Relaxed surfaces of Ba2Ru7O18 (P-1)

Miller indices refer to the conventional cell with roughly a = 6.8 Å, b = 7.2 Å, c = 7.5 Å, alpha = 93.3°, beta = 93.8°, gamma = 115.9°. A slab's termination, or an adsorbate's site, needn't be the most stable one. Unless it was free, the lattice is the bulk crystal's, which may come from another functional.

A (010) slab with CO added as an adsorbate (8 Ba, 1 C, 73 O and 28 Ru atoms, net moment 1.9 μB), relaxed in r2SCAN with the first 31 atoms held:
110
Lattice="9.7194 0 0 -1.0739 10.4345 0 0 0 28.7534" pbc="T T F"
O 2.272 4.035 5.513
O 1.181 1.465 6.725
Ru 1.992 3.147 6.887
O 0.341 9.141 7.315
O 3.474 2.119 7.498
O 5.865 4.055 7.5
Ru 2.43 0.226 7.631
O 7.847 7.223 7.591
Ru 6.983 5.51 7.811
O 8.52 4.535 7.94
O 6.078 1.272 7.961
O 0.785 6.469 8.027
O 2.901 9.778 8.106
O 1.265 3.649 8.488
Ru -0.405 7.918 8.512
O 5.462 8.929 8.534
Ru 5.023 2.751 8.559
Ba 8.69 1.701 8.843
Ba 3.323 7.058 8.966
Ru 0.202 5.055 9.239
Ru 4.45 10.25 9.167
O 1.751 0.803 9.306
O 6.015 6.088 9.281
O 8.433 9.345 9.515
O 4.088 4.173 9.565
O 6.436 3.192 9.927
O 1.02 8.423 9.939
O 4.562 1.475 10.048
O 8.942 6.567 10.049
O 6.931 0.483 10.409
O 1.604 5.682 10.468
O 9.296 3.849 10.58
O 3.879 9.086 10.623
Ru 5.497 4.829 10.743
Ru 0.109 10.018 10.72
Ba 2.267 2.938 11.246
Ba 6.524 8.237 11.185
O 0.111 0.994 11.419
Ru 6.021 1.856 11.412
O 4.477 6.325 11.422
Ru 0.65 7.057 11.442
O 7.047 5.137 11.677
O 1.64 10.369 11.718
O 4.974 3.399 12.092
O -0.44 8.585 12.062
O 7.628 2.406 12.353
Ru 8.541 4.267 12.364
O 2.232 7.638 12.383
Ru 3.153 9.516 12.386
O 5.308 0.633 12.634
O -0.086 5.822 12.628
O 0.186 3.16 13.133
Ru 9.104 1.356 13.169
O 2.922 4.794 13.214
Ru 3.731 6.588 13.174
O 4.504 8.411 13.167
O 7.243 9.977 13.234
O 3.181 2.134 13.739
O 7.526 7.311 13.736
O 0.869 0.317 13.999
Ru 4.279 3.684 13.989
O 5.207 5.544 13.996
Ru 8.601 8.87 14.004
O 7.842 4.534 14.286
O 2.473 9.812 14.309
O 0.405 8.022 14.633
O 5.753 2.782 14.67
Ru 2.445 0.916 14.949
O 8.356 1.705 14.926
Ru 6.819 6.087 14.948
O 2.989 6.94 14.958
Ba 0.851 4.957 15.14
Ba 5.206 10.17 15.234
Ru 1.946 8.374 15.621
Ru 7.289 3.074 15.672
O 3.542 4.119 15.781
O 7.894 9.291 15.775
O 1.513 2.27 15.91
O 5.899 7.461 15.951
O 3.898 1.35 16.311
O 8.254 6.465 16.315
O 6.384 4.705 16.434
O 1.025 9.977 16.431
O 8.74 3.755 16.821
O 3.317 9.013 16.847
O 1.302 7.165 17.019
O 6.76 1.92 17.069
Ru 2.992 2.915 17.158
Ru 7.302 8.103 17.207
Ba 9.494 0.937 17.431
Ba 4.161 6.215 17.482
Ru 3.51 0.039 17.849
O 1.81 4.357 17.829
Ru 7.774 5.144 17.818
O 6.32 9.447 17.848
O 2.358 1.498 18.353
O 4.3 3.53 18.42
O 6.735 6.649 18.399
O -0.884 8.589 18.367
O 5.018 0.658 18.693
Ru 0.658 7.68 18.665
Ru 5.814 2.428 18.83
O -0.39 5.778 18.852
O 7.03 3.917 18.98
O 1.648 9.241 18.972
Ru 1.134 4.809 19.474
O 1.724 6.58 19.805
C 5.399 2.552 20.652
O 0.982 3.753 20.748
O 5.213 2.605 21.778

A (010) slab with CO added as an adsorbate (8 Ba, 1 C, 73 O and 28 Ru atoms, net moment 2 μB), relaxed in r2SCAN with the first 31 atoms held:
110
Lattice="9.7194 0 0 -1.0739 10.4345 0 0 0 28.7534" pbc="T T F"
O 2.272 4.035 5.513
O 1.181 1.465 6.725
Ru 1.992 3.147 6.887
O 0.341 9.141 7.315
O 3.474 2.119 7.498
O 5.865 4.055 7.5
Ru 2.43 0.226 7.631
O 7.847 7.223 7.591
Ru 6.983 5.51 7.811
O 8.52 4.535 7.94
O 6.078 1.272 7.961
O 0.785 6.469 8.027
O 2.901 9.778 8.106
O 1.265 3.649 8.488
Ru -0.405 7.918 8.512
O 5.462 8.929 8.534
Ru 5.023 2.751 8.559
Ba 8.69 1.701 8.843
Ba 3.323 7.058 8.966
Ru 0.202 5.055 9.239
Ru 4.45 10.25 9.167
O 1.751 0.803 9.306
O 6.015 6.088 9.281
O 8.433 9.345 9.515
O 4.088 4.173 9.565
O 6.436 3.192 9.927
O 1.02 8.423 9.939
O 4.562 1.475 10.048
O 8.942 6.567 10.049
O 6.931 0.483 10.409
O 1.604 5.682 10.468
O 9.301 3.847 10.58
O 3.879 9.083 10.622
Ru 5.493 4.826 10.747
Ru 0.105 10.022 10.722
Ba 6.525 8.235 11.178
Ba 2.27 2.934 11.254
O 0.115 0.983 11.413
Ru 6.02 1.858 11.414
O 4.476 6.323 11.425
Ru 0.652 7.059 11.438
O 7.047 5.137 11.678
O 1.641 10.376 11.72
O 4.967 3.396 12.099
O -0.441 8.587 12.061
O 7.623 2.406 12.364
Ru 8.542 4.266 12.361
O 2.232 7.639 12.383
Ru 3.152 9.513 12.382
O 5.307 0.632 12.631
O -0.082 5.82 12.623
O 0.176 3.155 13.149
Ru 9.09 1.361 13.199
O 2.924 4.792 13.223
Ru 3.729 6.587 13.175
O 4.506 8.41 13.165
O 7.247 9.97 13.222
O 3.179 2.133 13.748
O 7.521 7.314 13.744
O 0.871 0.312 13.989
Ru 4.277 3.684 14.014
O 5.199 5.544 14.008
Ru 8.599 8.866 13.998
O 7.857 4.549 14.271
O 2.464 9.806 14.307
O 0.4 8.007 14.636
O 5.768 2.809 14.69
Ru 2.441 0.907 14.946
O 8.344 1.618 14.945
Ru 6.805 6.09 14.956
O 2.986 6.949 14.963
Ba 0.847 4.983 15.129
Ba 5.215 10.157 15.203
Ru 7.319 3.116 15.619
Ru 1.938 8.376 15.625
O 3.531 4.119 15.81
O 7.899 9.28 15.769
O 1.49 2.271 15.902
O 5.899 7.476 15.957
O 3.879 1.361 16.307
O 8.264 6.47 16.325
O 6.379 4.755 16.439
O 1.007 9.966 16.432
O 8.714 3.764 16.808
O 3.314 9.04 16.843
O 1.311 7.175 17.041
O 6.802 1.855 17.086
Ru 2.924 2.908 17.149
Ru 7.303 8.116 17.211
Ba 9.494 0.921 17.417
Ba 4.158 6.249 17.501
Ru 3.496 0.04 17.849
O 1.77 4.365 17.828
Ru 7.792 5.182 17.809
O 6.314 9.448 17.862
O 2.31 1.48 18.337
O 6.74 6.666 18.409
O -0.87 8.592 18.362
O 4.287 3.42 18.454
Ru 5.83 2.452 18.555
O 4.99 0.708 18.72
Ru 0.668 7.694 18.695
O 6.953 3.899 18.893
O -0.394 5.8 18.857
O 1.677 9.232 19.01
Ru 1.114 4.8 19.482
O 1.723 6.557 19.822
C 4.578 8.208 19.985
O 0.919 3.737 20.744
O 4.854 8.855 20.862

A (010) slab with CO added as an adsorbate (8 Ba, 1 C, 73 O and 28 Ru atoms, net moment 2 μB), relaxed in r2SCAN with the first 31 atoms held:
110
Lattice="9.7194 0 0 -1.0739 10.4345 0 0 0 28.7534" pbc="T T F"
O 2.272 4.035 5.513
O 1.181 1.465 6.725
Ru 1.992 3.147 6.887
O 0.341 9.141 7.315
O 3.474 2.119 7.498
O 5.865 4.055 7.5
Ru 2.43 0.226 7.631
O 7.847 7.223 7.591
Ru 6.983 5.51 7.811
O 8.52 4.535 7.94
O 6.078 1.272 7.961
O 0.785 6.469 8.027
O 2.901 9.778 8.106
O 1.265 3.649 8.488
Ru -0.405 7.918 8.512
O 5.462 8.929 8.534
Ru 5.023 2.751 8.559
Ba 8.69 1.701 8.843
Ba 3.323 7.058 8.966
Ru 0.202 5.055 9.239
Ru 4.45 10.25 9.167
O 1.751 0.803 9.306
O 6.015 6.088 9.281
O 8.433 9.345 9.515
O 4.088 4.173 9.565
O 6.436 3.192 9.927
O 1.02 8.423 9.939
O 4.562 1.475 10.048
O 8.942 6.567 10.049
O 6.931 0.483 10.409
O 1.604 5.682 10.468
O 9.301 3.847 10.579
O 3.879 9.083 10.623
Ru 5.493 4.826 10.747
Ru 0.105 10.022 10.722
Ba 6.525 8.235 11.177
Ba 2.269 2.934 11.254
O 0.115 0.983 11.411
Ru 6.02 1.857 11.414
O 4.475 6.322 11.426
Ru 0.651 7.059 11.438
O 7.047 5.137 11.677
O 1.64 10.376 11.721
O 4.965 3.395 12.098
O -0.441 8.586 12.062
O 7.623 2.406 12.362
Ru 8.541 4.266 12.359
O 2.232 7.638 12.384
Ru 3.152 9.512 12.382
O 5.307 0.631 12.631
O -0.082 5.82 12.622
O 0.175 3.154 13.148
Ru 9.089 1.36 13.198
O 2.922 4.791 13.223
Ru 3.728 6.587 13.175
O 4.505 8.409 13.166
O 7.247 9.969 13.221
O 7.522 7.312 13.742
O 3.18 2.13 13.75
O 0.87 0.312 13.99
Ru 4.275 3.683 14.013
O 5.199 5.542 14.007
Ru 8.597 8.864 14
O 7.857 4.548 14.269
O 2.466 9.803 14.309
O 0.399 8.006 14.636
O 5.767 2.809 14.687
Ru 2.441 0.904 14.947
O 8.337 1.618 14.939
Ru 6.804 6.088 14.954
O 2.987 6.942 14.967
Ba 0.845 4.979 15.128
Ba 5.213 10.156 15.207
Ru 7.317 3.116 15.618
Ru 1.936 8.373 15.627
O 3.536 4.121 15.814
O 7.894 9.273 15.766
O 1.496 2.271 15.901
O 5.895 7.472 15.954
O 3.88 1.356 16.309
O 8.26 6.468 16.325
O 6.376 4.755 16.439
O 1.009 9.963 16.435
O 8.709 3.767 16.807
O 3.311 9.03 16.852
O 1.305 7.173 17.039
O 6.794 1.856 17.082
Ru 2.926 2.904 17.149
Ru 7.296 8.112 17.213
Ba 9.487 0.922 17.417
Ba 4.158 6.233 17.474
O 1.769 4.36 17.825
Ru 7.788 5.184 17.81
Ru 3.496 0.035 17.855
O 6.305 9.447 17.85
O 2.315 1.478 18.34
O 6.72 6.662 18.408
O -0.88 8.581 18.367
O 4.289 3.421 18.455
Ru 5.831 2.449 18.557
O 4.987 0.707 18.723
Ru 0.664 7.693 18.693
O 6.952 3.897 18.892
O -0.394 5.795 18.861
O 1.666 9.233 19.015
Ru 1.116 4.796 19.479
O 1.734 6.551 19.808
C 9.608 0.799 20.622
O 0.925 3.734 20.746
O 0.126 0.593 21.7

A (010) slab with CO added as an adsorbate (8 Ba, 1 C, 73 O and 28 Ru atoms, net moment 1.9 μB), relaxed in r2SCAN with the first 31 atoms held:
110
Lattice="9.7194 0 0 -1.0739 10.4345 0 0 0 28.7534" pbc="T T F"
O 2.272 4.035 5.513
O 1.181 1.465 6.725
Ru 1.992 3.147 6.887
O 0.341 9.141 7.315
O 3.474 2.119 7.498
O 5.865 4.055 7.5
Ru 2.43 0.226 7.631
O 7.847 7.223 7.591
Ru 6.983 5.51 7.811
O 8.52 4.535 7.94
O 6.078 1.272 7.961
O 0.785 6.469 8.027
O 2.901 9.778 8.106
O 1.265 3.649 8.488
Ru -0.405 7.918 8.512
O 5.462 8.929 8.534
Ru 5.023 2.751 8.559
Ba 8.69 1.701 8.843
Ba 3.323 7.058 8.966
Ru 0.202 5.055 9.239
Ru 4.45 10.25 9.167
O 1.751 0.803 9.306
O 6.015 6.088 9.281
O 8.433 9.345 9.515
O 4.088 4.173 9.565
O 6.436 3.192 9.927
O 1.02 8.423 9.939
O 4.562 1.475 10.048
O 8.942 6.567 10.049
O 6.931 0.483 10.409
O 1.604 5.682 10.468
O 9.301 3.846 10.581
O 3.881 9.08 10.622
Ru 5.496 4.826 10.745
Ru 0.109 10.025 10.718
Ba 6.519 8.234 11.167
Ba 2.269 2.935 11.258
O 0.123 0.985 11.413
Ru 6.019 1.856 11.414
O 4.473 6.321 11.436
Ru 0.659 7.06 11.439
O 7.048 5.137 11.675
O 1.646 10.374 11.715
O 4.975 3.393 12.095
O -0.434 8.598 12.079
O 7.625 2.408 12.361
Ru 8.544 4.266 12.362
O 2.236 7.636 12.38
Ru 3.155 9.505 12.381
O 5.305 0.626 12.633
O -0.083 5.822 12.615
O 0.174 3.154 13.148
Ru 9.087 1.355 13.194
O 2.927 4.783 13.218
Ru 3.733 6.584 13.18
O 4.512 8.407 13.161
O 7.229 9.967 13.196
O 3.206 2.106 13.742
O 7.511 7.333 13.758
O 0.858 0.282 13.98
Ru 4.281 3.68 14.007
O 5.198 5.537 14.018
Ru 8.586 8.856 13.985
O 7.858 4.554 14.268
O 2.437 9.761 14.299
O 5.776 2.814 14.685
O 0.366 7.95 14.67
Ru 2.468 0.87 14.927
O 8.345 1.622 14.939
O 2.971 6.961 14.95
Ru 6.804 6.073 14.976
Ba 0.851 5.004 15.144
Ba 5.204 10.16 15.196
Ru 7.326 3.118 15.621
Ru 1.898 8.323 15.689
O 7.879 9.313 15.72
O 3.536 4.124 15.792
O 1.503 2.239 15.86
O 5.923 7.47 15.969
O 3.9 1.33 16.281
O 8.267 6.467 16.324
O 6.394 4.76 16.448
O 0.996 9.943 16.425
O 8.718 3.769 16.814
O 3.33 9.036 16.835
O 6.797 1.864 17.083
Ru 2.929 2.877 17.105
O 1.401 7.185 17.11
Ru 7.325 8.126 17.215
Ba 9.505 0.928 17.383
Ba 4.096 6.266 17.532
O 1.746 4.293 17.747
Ru 3.502 0.017 17.849
Ru 7.819 5.189 17.829
O 6.282 9.432 17.814
O -0.861 8.57 18.186
O 2.301 1.463 18.305
O 4.267 3.421 18.425
O 6.77 6.696 18.421
Ru 5.814 2.457 18.549
O 4.97 0.727 18.769
O 6.94 3.904 18.886
O -0.352 5.789 18.895
Ru 0.645 7.709 18.923
O 1.741 9.264 19.093
Ru 1.158 4.73 19.422
O 1.961 6.409 19.65
O 0.956 3.743 20.744
C 0.008 8.01 20.712
O -0.347 8.163 21.78

A (010) slab (8 Ba, 72 O and 28 Ru atoms, net moment 2 μB), relaxed in r2SCAN with the first 31 atoms held:
108
Lattice="9.7194 0 0 -1.0739 10.4345 0 0 0 28.7534" pbc="T T F"
O 2.272 4.035 5.513
O 1.181 1.465 6.725
Ru 1.992 3.147 6.887
O 0.341 9.141 7.315
O 3.474 2.119 7.498
O 5.865 4.055 7.5
Ru 2.43 0.226 7.631
O 7.847 7.223 7.591
Ru 6.983 5.51 7.811
O 8.52 4.535 7.94
O 6.078 1.272 7.961
O 0.785 6.469 8.027
O 2.901 9.778 8.106
O 1.265 3.649 8.488
Ru -0.405 7.918 8.512
O 5.462 8.929 8.534
Ru 5.023 2.751 8.559
Ba 8.69 1.701 8.843
Ba 3.323 7.058 8.966
Ru 0.202 5.055 9.239
Ru 4.45 10.25 9.167
O 1.751 0.803 9.306
O 6.015 6.088 9.281
O 8.433 9.345 9.515
O 4.088 4.173 9.565
O 6.436 3.192 9.927
O 1.02 8.423 9.939
O 4.562 1.475 10.048
O 8.942 6.567 10.049
O 6.931 0.483 10.409
O 1.604 5.682 10.468
O 9.301 3.847 10.581
O 3.882 9.079 10.62
Ru 5.495 4.825 10.746
Ru 0.108 10.024 10.72
Ba 6.52 8.234 11.167
Ba 2.27 2.934 11.258
O 0.121 0.983 11.414
Ru 6.02 1.856 11.414
O 4.476 6.323 11.43
Ru 0.658 7.06 11.44
O 7.047 5.137 11.678
O 1.648 10.372 11.715
O 4.972 3.394 12.097
O -0.437 8.596 12.077
O 7.623 2.407 12.362
Ru 8.543 4.265 12.361
O 2.237 7.632 12.38
Ru 3.158 9.504 12.378
O 5.307 0.626 12.631
O -0.083 5.821 12.616
O 0.172 3.152 13.149
Ru 9.083 1.354 13.196
O 2.928 4.781 13.219
Ru 3.735 6.579 13.18
O 4.511 8.405 13.161
O 7.228 9.967 13.199
O 3.197 2.114 13.752
O 7.514 7.329 13.761
O 0.859 0.286 13.98
Ru 4.281 3.675 14.01
O 5.198 5.533 14.018
Ru 8.579 8.854 13.994
O 7.856 4.551 14.269
O 2.451 9.779 14.298
O 0.379 7.97 14.648
O 5.775 2.807 14.687
Ru 2.453 0.88 14.937
O 8.344 1.614 14.942
Ru 6.8 6.068 14.978
O 2.982 6.954 14.95
Ba 0.85 4.985 15.136
Ba 5.211 10.154 15.208
Ru 7.325 3.112 15.623
Ru 1.918 8.352 15.64
O 7.891 9.296 15.727
O 3.532 4.126 15.801
O 1.495 2.241 15.877
O 5.907 7.463 15.964
O 3.893 1.336 16.29
O 8.267 6.457 16.328
O 6.388 4.75 16.445
O 1.002 9.947 16.425
O 8.716 3.761 16.812
O 3.311 9.027 16.842
O 6.796 1.858 17.086
Ru 2.926 2.888 17.121
O 1.353 7.148 17.053
Ru 7.309 8.102 17.224
Ba 9.5 0.901 17.412
Ba 4.12 6.242 17.532
O 1.739 4.306 17.771
Ru 7.818 5.181 17.83
O 6.314 9.45 17.826
Ru 3.5 0.029 17.851
O 2.307 1.466 18.32
O -0.859 8.57 18.253
O 4.271 3.423 18.437
O 6.744 6.671 18.421
Ru 5.818 2.454 18.555
Ru 0.691 7.684 18.738
O 4.972 0.721 18.765
O 6.949 3.896 18.892
O -0.361 5.805 18.88
O 1.69 9.219 19.037
Ru 1.156 4.759 19.451
O 1.941 6.468 19.637
O 0.939 3.777 20.771

A (010) slab with H2O added as an adsorbate (8 Ba, 2 H, 73 O and 28 Ru atoms, net moment 2 μB), relaxed in r2SCAN with the first 31 atoms held:
111
Lattice="9.7194 0 0 -1.0739 10.4345 0 0 0 28.7534" pbc="T T F"
O 2.272 4.035 5.513
O 1.181 1.465 6.725
Ru 1.992 3.147 6.887
O 0.341 9.141 7.315
O 3.474 2.119 7.498
O 5.865 4.055 7.5
Ru 2.43 0.226 7.631
O 7.847 7.223 7.591
Ru 6.983 5.51 7.811
O 8.52 4.535 7.94
O 6.078 1.272 7.961
O 0.785 6.469 8.027
O 2.901 9.778 8.106
O 1.265 3.649 8.488
Ru -0.405 7.918 8.512
O 5.462 8.929 8.534
Ru 5.023 2.751 8.559
Ba 8.69 1.701 8.843
Ba 3.323 7.058 8.966
Ru 0.202 5.055 9.239
Ru 4.45 10.25 9.167
O 1.751 0.803 9.306
O 6.015 6.088 9.281
O 8.433 9.345 9.515
O 4.088 4.173 9.565
O 6.436 3.192 9.927
O 1.02 8.423 9.939
O 4.562 1.475 10.048
O 8.942 6.567 10.049
O 6.931 0.483 10.409
O 1.604 5.682 10.468
O 9.301 3.848 10.581
O 3.879 9.083 10.622
Ru 5.496 4.827 10.744
Ru 0.105 10.021 10.723
Ba 2.268 2.935 11.247
Ba 6.526 8.236 11.18
O 0.114 0.981 11.415
Ru 6.02 1.857 11.414
O 4.477 6.324 11.422
Ru 0.65 7.059 11.44
O 7.048 5.138 11.678
O 1.64 10.376 11.721
O 4.97 3.396 12.095
O -0.446 8.587 12.065
O 7.624 2.409 12.362
Ru 8.542 4.269 12.364
O 2.233 7.638 12.383
Ru 3.152 9.512 12.38
O 5.307 0.631 12.632
O -0.08 5.822 12.628
O 0.178 3.157 13.148
Ru 9.089 1.362 13.196
O 2.926 4.792 13.213
Ru 3.731 6.587 13.17
O 4.507 8.408 13.164
O 7.24 9.971 13.234
O 3.183 2.132 13.735
O 7.514 7.316 13.751
O 0.865 0.314 14
Ru 4.277 3.684 14.004
O 5.203 5.542 14.006
Ru 8.594 8.867 14.005
O 7.859 4.557 14.277
O 2.467 9.8 14.304
O 0.396 8.013 14.635
O 5.766 2.811 14.677
Ru 2.45 0.908 14.937
O 8.346 1.628 14.941
Ru 6.806 6.09 14.963
O 2.989 6.932 14.96
Ba 0.867 4.959 15.134
Ba 5.209 10.153 15.203
Ru 7.31 3.115 15.622
Ru 1.94 8.362 15.617
O 3.542 4.119 15.796
O 7.886 9.269 15.796
O 1.534 2.295 15.903
O 5.888 7.473 15.971
O 3.889 1.329 16.294
O 8.24 6.497 16.348
O 1.016 9.968 16.424
O 6.374 4.744 16.45
O 8.715 3.775 16.804
O 3.309 8.998 16.85
O 6.77 1.837 17.025
O 1.291 7.157 17.021
Ru 2.998 2.879 17.158
Ru 7.289 8.102 17.225
Ba 9.537 0.956 17.375
Ba 4.157 6.206 17.465
Ru 3.488 0.015 17.84
Ru 7.774 5.153 17.83
O 1.896 4.358 17.899
O 6.271 9.437 17.922
O 2.339 1.491 18.344
O 4.507 3.366 18.311
O 6.729 6.644 18.429
O 8.817 8.58 18.395
O 4.983 0.667 18.686
Ru 5.97 2.333 18.658
Ru 0.649 7.67 18.668
O -0.395 5.772 18.865
H 7.348 0.058 18.991
O 7.057 3.854 18.963
O 1.644 9.228 18.987
O 7.54 0.951 19.483
Ru 1.123 4.798 19.501
O 1.711 6.579 19.817
H 7.485 0.781 20.429
O 0.956 3.771 20.8

A (010) slab with H2O added as an adsorbate (8 Ba, 2 H, 73 O and 28 Ru atoms, net moment 2 μB), relaxed in r2SCAN with the first 31 atoms held:
111
Lattice="9.7194 0 0 -1.0739 10.4345 0 0 0 28.7534" pbc="T T F"
O 2.272 4.035 5.513
O 1.181 1.465 6.725
Ru 1.992 3.147 6.887
O 0.341 9.141 7.315
O 3.474 2.119 7.498
O 5.865 4.055 7.5
Ru 2.43 0.226 7.631
O 7.847 7.223 7.591
Ru 6.983 5.51 7.811
O 8.52 4.535 7.94
O 6.078 1.272 7.961
O 0.785 6.469 8.027
O 2.901 9.778 8.106
O 1.265 3.649 8.488
Ru -0.405 7.918 8.512
O 5.462 8.929 8.534
Ru 5.023 2.751 8.559
Ba 8.69 1.701 8.843
Ba 3.323 7.058 8.966
Ru 0.202 5.055 9.239
Ru 4.45 10.25 9.167
O 1.751 0.803 9.306
O 6.015 6.088 9.281
O 8.433 9.345 9.515
O 4.088 4.173 9.565
O 6.436 3.192 9.927
O 1.02 8.423 9.939
O 4.562 1.475 10.048
O 8.942 6.567 10.049
O 6.931 0.483 10.409
O 1.604 5.682 10.468
O 9.301 3.849 10.582
O 3.88 9.082 10.621
Ru 5.494 4.826 10.747
Ru 0.106 10.022 10.722
Ba 6.526 8.235 11.178
Ba 2.27 2.936 11.255
O 0.117 0.984 11.412
Ru 6.021 1.858 11.414
O 4.477 6.325 11.425
Ru 0.652 7.059 11.439
O 7.047 5.138 11.68
O 1.641 10.375 11.719
O 4.969 3.396 12.1
O -0.441 8.586 12.063
O 7.624 2.407 12.364
Ru 8.542 4.268 12.363
O 2.234 7.638 12.381
Ru 3.152 9.512 12.38
O 5.307 0.632 12.631
O -0.082 5.822 12.624
Ru 9.092 1.361 13.198
O 0.176 3.156 13.15
O 2.927 4.793 13.225
Ru 3.732 6.587 13.176
O 4.508 8.411 13.163
O 7.247 9.97 13.221
O 3.182 2.134 13.745
O 7.517 7.316 13.752
O 0.872 0.313 13.988
Ru 4.281 3.684 14.017
O 5.202 5.543 14.009
Ru 8.6 8.866 13.998
O 7.858 4.552 14.274
O 2.462 9.804 14.304
O 0.399 8.005 14.64
O 5.772 2.807 14.691
Ru 2.444 0.907 14.943
O 8.347 1.616 14.944
Ru 6.801 6.091 14.964
O 2.99 6.96 14.957
Ba 0.855 4.983 15.132
Ba 5.22 10.157 15.196
Ru 7.324 3.115 15.619
Ru 1.942 8.374 15.624
O 3.539 4.114 15.81
O 7.892 9.28 15.771
O 1.497 2.272 15.9
O 5.897 7.469 15.978
O 3.887 1.362 16.303
O 8.27 6.473 16.328
O 6.39 4.752 16.444
O 1.007 9.963 16.429
O 8.725 3.758 16.805
O 3.317 9.049 16.833
O 1.326 7.171 17.043
O 6.808 1.848 17.086
Ru 2.934 2.908 17.147
Ru 7.315 8.114 17.212
Ba 9.501 0.926 17.413
Ba 4.17 6.256 17.6
Ru 3.499 0.039 17.839
O 1.775 4.356 17.833
Ru 7.805 5.175 17.809
O 6.325 9.44 17.899
O 2.315 1.477 18.333
O -0.847 8.593 18.348
O 6.78 6.664 18.412
O 4.293 3.407 18.46
Ru 5.839 2.443 18.556
O 4.999 0.692 18.729
Ru 0.68 7.689 18.699
O 6.962 3.892 18.89
O -0.377 5.799 18.859
O 1.7 9.227 19.029
H 5.076 8.782 19.194
Ru 1.124 4.794 19.487
O 4.469 8.123 19.579
O 1.743 6.551 19.816
H 3.693 8.627 19.848
O 0.93 3.735 20.751

A (010) slab with H2O added as an adsorbate (8 Ba, 2 H, 73 O and 28 Ru atoms, net moment 2 μB), relaxed in r2SCAN with the first 31 atoms held:
111
Lattice="9.7194 0 0 -1.0739 10.4345 0 0 0 28.7534" pbc="T T F"
O 2.272 4.035 5.513
O 1.181 1.465 6.725
Ru 1.992 3.147 6.887
O 0.341 9.141 7.315
O 3.474 2.119 7.498
O 5.865 4.055 7.5
Ru 2.43 0.226 7.631
O 7.847 7.223 7.591
Ru 6.983 5.51 7.811
O 8.52 4.535 7.94
O 6.078 1.272 7.961
O 0.785 6.469 8.027
O 2.901 9.778 8.106
O 1.265 3.649 8.488
Ru -0.405 7.918 8.512
O 5.462 8.929 8.534
Ru 5.023 2.751 8.559
Ba 8.69 1.701 8.843
Ba 3.323 7.058 8.966
Ru 0.202 5.055 9.239
Ru 4.45 10.25 9.167
O 1.751 0.803 9.306
O 6.015 6.088 9.281
O 8.433 9.345 9.515
O 4.088 4.173 9.565
O 6.436 3.192 9.927
O 1.02 8.423 9.939
O 4.562 1.475 10.048
O 8.942 6.567 10.049
O 6.931 0.483 10.409
O 1.604 5.682 10.468
O 9.302 3.847 10.582
O 3.877 9.081 10.62
Ru 5.497 4.827 10.744
Ru 0.103 10.024 10.721
Ba 6.52 8.241 11.178
Ba 2.273 2.932 11.258
O 0.115 0.981 11.425
Ru 6.023 1.859 11.414
O 4.475 6.323 11.424
Ru 0.65 7.058 11.437
O 7.049 5.136 11.676
O 1.637 10.375 11.72
O 4.969 3.394 12.098
O -0.446 8.588 12.058
O 7.624 2.409 12.371
Ru 8.545 4.271 12.365
O 2.23 7.636 12.381
Ru 3.146 9.507 12.379
O 5.301 0.63 12.625
O -0.078 5.824 12.627
Ru 9.093 1.368 13.21
O 0.181 3.164 13.151
O 2.932 4.78 13.231
Ru 3.73 6.583 13.168
O 4.502 8.407 13.16
O 7.231 9.98 13.243
O 7.516 7.326 13.725
O 3.195 2.123 13.753
O 0.871 0.311 13.999
Ru 4.29 3.673 14.016
O 5.201 5.54 14.004
Ru 8.607 8.877 13.982
O 7.861 4.571 14.279
O 2.458 9.788 14.304
O 0.396 8 14.626
O 5.79 2.806 14.688
Ru 2.455 0.891 14.948
Ru 6.792 6.113 14.937
O 8.368 1.643 14.971
O 2.985 6.924 14.956
Ba 0.885 4.955 15.128
Ba 5.2 10.201 15.159
Ru 7.334 3.149 15.631
Ru 1.931 8.345 15.631
O 3.568 4.093 15.826
O 7.922 9.259 15.785
O 1.526 2.272 15.925
O 5.892 7.505 15.944
O 3.912 1.328 16.29
O 8.228 6.565 16.339
O 6.377 4.781 16.433
O 1.004 9.944 16.425
O 8.728 3.831 16.81
O 3.347 8.996 16.815
O 1.313 7.157 17.028
O 6.759 1.887 17.09
Ru 2.98 2.856 17.162
Ru 7.322 8.102 17.18
Ba 9.521 0.957 17.449
Ba 4.129 6.204 17.449
Ru 3.514 0.006 17.829
Ru 7.764 5.194 17.827
O 6.308 9.643 17.836
O 1.845 4.328 17.867
H 5.476 9.605 18.329
O 2.349 1.458 18.354
O 6.692 6.699 18.389
O 8.811 8.524 18.365
O 4.413 3.347 18.493
Ru 5.925 2.394 18.649
O 5.041 0.582 18.713
Ru 0.672 7.664 18.699
O 7.023 3.946 18.933
O -0.402 5.781 18.863
O 1.735 9.18 18.99
Ru 1.102 4.761 19.487
O 1.74 6.521 19.794
O 6.686 1.785 20.243
H 6.245 0.938 20.426
O 0.913 3.735 20.775
